Relaxed structures: Fm-3m Pt(111) on P6/mmm NdGa2(0001)

9 cells of Pt(111) on 4 of NdGa2(0001), with [1-10] along [11-20]; the film is strained by +1.4% and +1.4% in the plane and −1.7% along its normal. The learned potential PET-MAD placed the film on the substrate, for up to three pairs of terminations. DFT then relaxed up to 6 Å on each side of the interface, with the rest of the substrate held and the rest of the film rigid, and the same atoms of each slab alone.

The interface (Ga24Nd12Pt54), relaxed in r2SCAN+rVV10:
90
Lattice="8.464 0 0 -4.232 7.33 0 0 0 38.4" pbc="T T F"
Ga 2.119 1.212 6.944
Ga 6.351 1.212 6.944
Ga 0.002 2.433 6.943
Ga 4.234 2.433 6.943
Ga 0.003 4.877 6.944
Ga 4.235 4.877 6.944
Ga -2.114 6.098 6.943
Ga 2.118 6.098 6.943
Nd -2.109 3.663 8.892
Nd 2.123 3.663 8.892
Nd -4.225 7.328 8.892
Nd 0.007 7.328 8.892
Ga 2.116 1.222 11.119
Ga 6.348 1.222 11.119
Ga 0 2.443 11.119
Ga 4.232 2.443 11.119
Ga 0 4.887 11.119
Ga 4.232 4.887 11.119
Ga -2.116 6.108 11.119
Ga 2.116 6.108 11.119
Nd -0.004 0.008 13.247
Nd 4.233 0.008 13.242
Nd 2.114 3.67 13.239
Nd 6.346 3.666 13.248
Ga 2.11 1.24 15.39
Ga 6.343 1.236 15.444
Ga 4.239 2.449 15.398
Ga -0.009 2.451 15.411
Ga -0.003 4.896 15.401
Ga 4.223 4.897 15.388
Ga -2.115 6.118 15.366
Ga 2.113 6.126 15.4
Nd 2.12 3.69 17.633
Nd -2.138 3.782 17.668
Nd -4.173 7.289 17.653
Nd -0.066 7.302 17.665
Pt 2.159 0.672 19.897
Pt 4.992 5.513 19.924
Pt 2.175 5.577 19.919
Pt 0.719 3.085 20.027
Pt 3.638 3.075 19.981
Pt -0.66 5.511 19.952
Pt 5.029 0.682 20.18
Pt 7.782 0.683 20.182
Pt 6.409 3.058 20.275
Pt 2.186 2.277 22.294
Pt 0.771 4.732 22.3
Pt 3.585 4.727 22.276
Pt -3.435 7.153 22.32
Pt -0.664 7.161 22.331
Pt 4.969 2.287 22.449
Pt -2.057 4.754 22.376
Pt 2.182 7.14 22.403
Pt -0.605 2.281 22.454
Pt 0.823 1.44 24.595
Pt 3.605 1.442 24.604
Pt 6.444 1.442 24.634
Pt -0.602 3.909 24.608
Pt 2.211 3.896 24.562
Pt 5.021 3.91 24.61
Pt -2.02 6.341 24.584
Pt 0.791 6.326 24.587
Pt 3.632 6.324 24.579
Pt 2.275 0.598 26.804
Pt 5.097 0.598 26.804
Pt 7.918 0.598 26.804
Pt 0.865 3.041 26.804
Pt 3.686 3.041 26.804
Pt 6.507 3.041 26.804
Pt -0.546 5.485 26.804
Pt 2.275 5.485 26.804
Pt 5.097 5.485 26.804
Pt -0.545 2.228 29.013
Pt 2.277 2.228 29.013
Pt 5.098 2.228 29.013
Pt -1.955 4.671 29.013
Pt 0.866 4.671 29.013
Pt 3.687 4.671 29.013
Pt -3.366 7.115 29.013
Pt -0.545 7.115 29.013
Pt 2.277 7.115 29.013
Pt 0.868 1.418 31.262
Pt 3.689 1.418 31.262
Pt 6.51 1.418 31.262
Pt -0.543 3.861 31.262
Pt 2.278 3.861 31.262
Pt 5.1 3.861 31.262
Pt -1.954 6.305 31.262
Pt 0.868 6.305 31.262
Pt 3.689 6.305 31.262

The strained slab of Fm-3m Pt(111) alone (Pt54), relaxed in r2SCAN+rVV10:
54
Lattice="8.464 0 0 -4.232 7.33 0 0 0 25.6" pbc="T T F"
Pt 2.134 0.71 7.254
Pt 4.954 0.711 7.255
Pt 7.776 0.711 7.255
Pt 0.722 3.154 7.255
Pt 3.544 3.154 7.255
Pt 6.365 3.154 7.255
Pt -0.688 5.597 7.255
Pt 2.134 5.597 7.255
Pt 4.954 5.597 7.255
Pt -0.688 2.336 9.507
Pt 2.133 2.336 9.506
Pt 4.954 2.336 9.507
Pt -2.099 4.779 9.506
Pt 0.722 4.779 9.506
Pt 3.543 4.779 9.507
Pt -3.51 7.223 9.506
Pt -0.689 7.222 9.507
Pt 2.133 7.223 9.506
Pt 0.733 1.513 11.703
Pt 3.554 1.513 11.703
Pt 6.376 1.513 11.703
Pt -0.677 3.956 11.703
Pt 2.144 3.956 11.703
Pt 4.965 3.956 11.703
Pt -2.088 6.399 11.703
Pt 0.734 6.4 11.703
Pt 3.555 6.4 11.703
Pt 2.176 0.679 13.904
Pt 4.998 0.679 13.904
Pt 7.819 0.679 13.904
Pt 0.766 3.123 13.904
Pt 3.587 3.123 13.904
Pt 6.408 3.123 13.904
Pt -0.645 5.566 13.904
Pt 2.176 5.566 13.904
Pt 4.998 5.566 13.904
Pt -0.644 2.31 16.114
Pt 2.178 2.31 16.114
Pt 4.999 2.31 16.114
Pt -2.054 4.753 16.114
Pt 0.767 4.753 16.114
Pt 3.588 4.753 16.114
Pt -3.465 7.196 16.114
Pt -0.644 7.196 16.114
Pt 2.178 7.196 16.114
Pt 0.769 1.499 18.362
Pt 3.59 1.499 18.362
Pt 6.411 1.499 18.362
Pt -0.642 3.943 18.362
Pt 2.179 3.943 18.362
Pt 5.001 3.943 18.362
Pt -2.053 6.386 18.362
Pt 0.769 6.386 18.362
Pt 3.59 6.386 18.362

The interface (Ga24Nd12Pt54), relaxed in r2SCAN+rVV10:
90
Lattice="8.464 0 0 -4.232 7.33 0 0 0 38.4" pbc="T T F"
Nd 0.002 0.001 7.079
Nd 4.234 0.001 7.079
Nd -2.114 3.666 7.079
Nd 2.118 3.666 7.079
Ga 2.119 1.219 9.033
Ga 6.351 1.219 9.033
Ga 0.004 4.884 9.033
Ga 4.235 4.884 9.033
Ga 0.004 2.44 9.058
Ga 4.236 2.44 9.058
Ga -2.112 6.105 9.058
Ga 2.12 6.105 9.058
Nd 0.009 0 11.381
Nd 4.24 0 11.381
Nd -2.107 3.665 11.381
Nd 2.124 3.665 11.381
Ga 2.116 1.222 13.599
Ga 6.348 1.222 13.599
Ga 0 2.443 13.599
Ga 4.232 2.443 13.599
Ga 0 4.887 13.599
Ga 4.232 4.887 13.599
Ga -2.116 6.108 13.599
Ga 2.116 6.108 13.599
Nd 4.229 7.328 15.75
Nd 2.108 3.657 15.75
Nd 6.344 3.659 15.761
Nd -0.006 7.328 15.816
Ga -0.009 2.441 17.542
Ga 4.221 4.885 17.526
Ga 2.074 1.22 17.888
Ga 6.362 1.214 17.881
Ga 4.22 2.471 17.891
Ga -0.008 4.867 17.86
Ga -2.143 6.08 17.863
Ga 2.136 6.071 17.873
Pt -0.033 7.263 19.818
Pt -0.019 2.38 20.008
Pt 2.788 2.403 20.003
Pt 5.628 2.405 19.995
Pt -1.457 4.798 19.965
Pt 1.397 4.809 19.981
Pt 4.206 4.829 20.001
Pt -2.873 7.272 19.985
Pt 2.812 7.278 19.996
Pt -1.433 6.459 22.245
Pt 4.197 1.547 22.253
Pt 1.378 1.566 22.286
Pt 7.015 1.566 22.28
Pt -0.036 4.018 22.27
Pt 2.78 4.012 22.28
Pt 5.621 4.008 22.276
Pt 1.359 6.462 22.253
Pt 4.197 6.459 22.278
Pt -0.024 0.744 24.506
Pt 2.802 0.739 24.49
Pt 5.618 0.742 24.495
Pt -1.435 3.188 24.503
Pt 1.385 3.187 24.505
Pt 4.204 3.188 24.491
Pt -2.849 5.632 24.492
Pt -0.024 5.63 24.492
Pt 2.793 5.633 24.502
Pt 0.025 2.343 26.705
Pt 2.846 2.343 26.705
Pt 5.667 2.343 26.705
Pt -1.386 4.786 26.705
Pt 1.435 4.786 26.705
Pt 4.257 4.786 26.705
Pt -2.797 7.23 26.705
Pt 0.024 7.23 26.705
Pt 2.846 7.23 26.705
Pt 1.436 1.53 28.914
Pt 4.258 1.53 28.914
Pt 7.079 1.53 28.914
Pt 0.026 3.973 28.914
Pt 2.847 3.973 28.914
Pt 5.668 3.973 28.914
Pt -1.385 6.417 28.914
Pt 1.436 6.417 28.914
Pt 4.258 6.417 28.914
Pt 0.027 0.72 31.163
Pt 2.849 0.72 31.163
Pt 5.67 0.72 31.163
Pt -1.383 3.163 31.163
Pt 1.438 3.163 31.163
Pt 4.26 3.163 31.163
Pt -2.794 5.606 31.163
Pt 0.027 5.606 31.163
Pt 2.849 5.606 31.163
